Relaxed crystal structures

Ag2In2TeS3 (C2), relaxed in HSE06+D3:
{"group": "C2", "cell": {"a": 12.882, "b": 5.892, "c": 6.048, "beta": 116.85}, "sites": [["Ag", "4c", 0.1412, 0, 0.8622], ["In", "4c", 0.1277, 0.4653, 0.3883], ["Te", "2a", 0, 0.7439, 0], ["S", "2b", 0, 0.2334, 0.5], ["S", "4c", 0.2484, 0.2192, 0.2675]]}

In(OH)S (Cmc21), relaxed in HSE06+D3:
{"group": "Cmc2_1", "cell": {"a": 3.511, "b": 12.305, "c": 5.166}, "sites": [["In", "4a", 0, 0.6648, 0.25], ["S", "4a", 0, 0.3198, 0.2497], ["O", "4a", 0, 0.0599, 0.2401], ["H", "4a", 0, 0.011, 0.3882]]}

In2(NH2)S2Cl (Pmmn), relaxed in HSE06+D3:
{"group": "Pmmn", "origin": 2, "cell": {"a": 3.599, "b": 5.253, "c": 14.077}, "sites": [["N", "2a", 0.25, 0.25, 0.0715], ["H", "4e", 0.25, 0.403, 0.0275], ["In", "2b", 0.75, 0.25, 0.1686], ["S", "2a", 0.75, 0.75, 0.1836], ["S", "2a", 0.25, 0.25, 0.3004], ["In", "2b", 0.25, 0.75, 0.3149], ["Cl", "2a", 0.75, 0.75, 0.4398]]}

In2(NH2)S2F (C2/m), relaxed in HSE06+D3:
{"group": "C2/m", "cell": {"a": 25.363, "b": 3.535, "c": 5.238, "beta": 91.15}, "sites": [["F", "4i", 0.0294, 0, 0.2531], ["In", "4i", 0.0763, 0.5, 0.2569], ["S", "4i", 0.081, 0.5, 0.7582], ["S", "4i", 0.1507, 0, 0.2647], ["In", "4i", 0.1559, 0, 0.7586], ["N", "4i", 0.2095, 0.5, 0.785], ["H", "4i", 0.226, 0.5, 0.9631], ["H", "4i", 0.2403, 0.5, 0.6641]]}

ScIn(NH2)S2Cl (P21/m), relaxed in HSE06+D3:
{"group": "P2_1/m", "cell": {"a": 5.187, "b": 3.589, "c": 13.975, "beta": 90.76}, "sites": [["N", "2e", 0.2172, 0.25, 0.0713], ["H", "2e", 0.0338, 0.25, 0.0449], ["H", "2e", 0.3313, 0.25, 0.0128], ["In", "2e", 0.2459, 0.75, 0.167], ["S", "2e", 0.7395, 0.75, 0.1832], ["S", "2e", 0.2422, 0.25, 0.3023], ["Sc", "2e", 0.7426, 0.25, 0.3147], ["Cl", "2e", 0.7477, 0.75, 0.4356]]}

CaIn(OH)S2 (R-3m), relaxed in HSE06+D3:
{"group": "R-3m", "cell": {"a": 3.762, "c": 50.085}, "sites": [["H", "6c", 0, 0, 0.3385], ["O", "6c", 0, 0, 0.3576], ["Ca", "6c", 0, 0, 0.0451], ["S", "6c", 0, 0, 0.2541], ["In", "6c", 0, 0, 0.4476], ["S", "6c", 0, 0, 0.1384]]}

CaIn(OH)S2 (P-3m1), relaxed in HSE06+D3:
{"group": "P-3m1", "cell": {"a": 3.747, "c": 16.818}, "sites": [["H", "2d", "1/3", "2/3", 0.0152], ["O", "2d", "1/3", "2/3", 0.0722], ["Ca", "2c", 0, 0, 0.1345], ["S", "2d", "2/3", "1/3", 0.2379], ["In", "2c", 0, 0, 0.3436], ["S", "2d", "1/3", "2/3", 0.4158]]}

Ca2In(OH)S3 (R-3m), relaxed in HSE06+D3:
{"group": "R-3m", "cell": {"a": 3.819, "c": 69.413}, "sites": [["H", "6c", 0, 0, 0.3297], ["O", "6c", 0, 0, 0.3159], ["Ca", "6c", 0, 0, 0.0322], ["S", "6c", 0, 0, 0.3899], ["Ca", "6c", 0, 0, 0.2528], ["S", "6c", 0, 0, 0.1045], ["In", "6c", 0, 0, 0.4629], ["S", "6c", 0, 0, 0.1868]]}

CaZnIn(OH)S3 (P-3m1), relaxed in HSEsol:
{"group": "P-3m1", "cell": {"a": 3.774, "c": 23.771}, "sites": [["H", "2d", "1/3", "2/3", 0.0137], ["O", "2d", "1/3", "2/3", 0.0542], ["Ca", "2c", 0, 0, 0.0978], ["S", "2d", "2/3", "1/3", 0.1709], ["Zn", "2d", "1/3", "2/3", 0.2215], ["S", "2d", "1/3", "2/3", 0.3115], ["In", "2c", 0, 0, 0.3799], ["S", "2d", "2/3", "1/3", 0.4311]]}

CaCdIn(OH)S3 (R-3m), relaxed in HSEsol:
{"group": "R-3m", "cell": {"a": 3.785, "c": 70.157}, "sites": [["H", "6c", 0, 0, 0.3288], ["O", "6c", 0, 0, 0.3151], ["Ca", "6c", 0, 0, 0.033], ["S", "6c", 0, 0, 0.3906], ["Cd", "6c", 0, 0, 0.254], ["S", "6c", 0, 0, 0.1016], ["In", "6c", 0, 0, 0.4601], ["S", "6c", 0, 0, 0.1895]]}

YInNHS2 (R-3m), relaxed in HSEsol:
{"group": "R-3m", "cell": {"a": 3.731, "c": 53.775}, "sites": [["H", "6c", 0, 0, 0.3439], ["N", "6c", 0, 0, 0.3631], ["Y", "6c", 0, 0, 0.0447], ["S", "6c", 0, 0, 0.2537], ["In", "6c", 0, 0, 0.4459], ["S", "6c", 0, 0, 0.1353]]}

Ca2CdIn(OH)S4 (P-3m1), relaxed in HSEsol:
{"group": "P-3m1", "cell": {"a": 3.84, "c": 29.874}, "sites": [["H", "2d", "1/3", "2/3", 0.011], ["O", "2d", "1/3", "2/3", 0.0432], ["Ca", "2c", 0, 0, 0.0773], ["S", "2d", "2/3", "1/3", 0.1337], ["Cd", "2d", "1/3", "2/3", 0.1849], ["S", "2c", 0, 0, 0.2361], ["Ca", "2d", "2/3", "1/3", 0.292], ["S", "2d", "1/3", "2/3", 0.3482], ["In", "2c", 0, 0, 0.4064], ["S", "2d", "2/3", "1/3", 0.4454]]}

CdS (P63mc), relaxed in HSE06+D3:
{"group": "P6_3mc", "cell": {"a": 4.111, "c": 6.701}, "sites": [["Cd", "2b", "1/3", "2/3", 0], ["S", "2b", "1/3", "2/3", 0.3755]]}

CaCdIn(OH)S3 (R-3m), relaxed in HSE06+D3:
{"group": "R-3m", "cell": {"a": 3.776, "c": 68.458}, "sites": [["H", "6c", 0, 0, 0.3296], ["O", "6c", 0, 0, 0.3156], ["Ca", "6c", 0, 0, 0.0329], ["S", "6c", 0, 0, 0.391], ["Cd", "6c", 0, 0, 0.253], ["S", "6c", 0, 0, 0.1032], ["In", "6c", 0, 0, 0.4621], ["S", "6c", 0, 0, 0.187]]}

CaCdIn(OH)S3 (R3m), relaxed in HSE06+D3:
{"group": "R3m", "cell": {"a": 3.776, "c": 33.945}, "sites": [["H", "3a", 0, 0, 0.3403], ["O", "3a", 0, 0, 0.3687], ["Ca", "3a", 0, 0, 0.0575], ["S", "3a", 0, 0, 0.7799], ["Cd", "3a", 0, 0, 0.4871], ["S", "3a", 0, 0, 0.2054], ["In", "3a", 0, 0, 0.9192], ["S", "3a", 0, 0, 0.6247]]}

CaCdIn(OH)S3 (P3m1), relaxed in HSE06+D3:
{"group": "P3m1", "cell": {"a": 3.842, "c": 11.882}, "sites": [["H", "1b", "1/3", "2/3", 0.0202], ["O", "1b", "1/3", "2/3", 0.101], ["Ca", "1a", 0, 0, 0.1744], ["S", "1c", "2/3", "1/3", 0.3235], ["Cd", "1b", "1/3", "2/3", 0.446], ["S", "1a", 0, 0, 0.5698], ["In", "1a", 0, 0, 0.7656], ["S", "1c", "2/3", "1/3", 0.8657]]}
